Relaxed point defects in YN2In (P3m1)

Each is one defect in a periodic cell, named by the atoms that it adds and removes. Nearby atoms may have rearranged, and its site needn't be the most stable one. Unless it was free, the lattice is the bulk crystal's, which may come from another functional.

One In vacancy (In17N36Y18, net moment 1 μB), relaxed in r2SCAN:
71
Lattice="-10.5453 0 0 5.2726 -9.1325 0 -15.8179 9.1325 11.4692" pbc="T T T"
Y -3.388 -6.022 0.036
Y 3.447 -6.049 0.036
Y 0.006 -0.144 0.036
Y -7.024 -0.004 0.142
Y 0.021 -6.106 0.178
Y -8.762 -3.054 0.178
Y -5.267 -3.05 0.159
Y -1.756 -3.046 0.185
Y -3.508 -0.003 0.159
N -1.768 -7.1 1.103
N 1.813 -7.1 1.12
N -7.006 -4.109 1.12
N -3.516 -4.094 1.11
N 0.008 -4.064 1.112
N -8.796 -1.008 1.103
N -5.266 -1.019 1.125
N -1.728 -0.997 1.11
N -5.252 -7.115 1.266
N -10.184 1.82 2.378
In -10.548 -4.057 3.187
In -6.973 -4.087 3.212
In -3.575 -4.103 3.204
In -5.251 -1.028 3.213
In -12.295 -0.941 3.204
In -8.732 -0.878 3.2
In -7.121 1.912 3.2
In -14.008 1.993 3.212
N -8.795 -5.07 4.188
N -1.773 -5.101 4.193
N -10.53 -2.003 4.193
N -7.026 -2.027 4.215
N -3.49 -2.044 4.196
N -5.273 1.009 4.215
N -5.27 -4.891 4.359
N -12.46 0.92 4.359
Y -12.265 3.022 5.742
Y -12.316 -3.037 5.844
Y -8.793 -3.036 5.843
Y -10.66 -0.017 5.833
Y -15.828 3.044 5.843
Y -8.831 3.152 5.833
Y -5.298 -3.043 5.884
Y -14.075 0.021 5.884
Y -6.982 -0.028 5.903
N -8.821 -0.985 6.811
N -17.619 2.043 6.811
N -10.525 2.017 6.787
N -14.062 2.061 6.843
N -12.331 5.059 6.843
N -15.846 -0.999 6.906
N -12.311 -1.032 6.875
N -19.323 5.088 6.875
N -15.832 5.081 6.857
In -12.317 -1.024 8.927
In -8.766 -1.017 8.878
In -17.563 2.012 8.878
In -14.062 2.02 8.893
In -10.531 2.02 8.854
In -19.332 5.09 8.927
In -15.807 5.067 8.922
In -12.296 5.078 8.893
In -15.816 -1.016 8.957
N -19.345 1.021 9.947
N -12.274 1.021 9.945
N -21.082 4.03 9.945
N -15.815 1.024 9.952
N -17.577 4.047 9.963
N -14.035 4.044 9.979
N -22.855 7.095 9.952
N -19.326 7.099 9.966
N -15.809 7.109 9.963
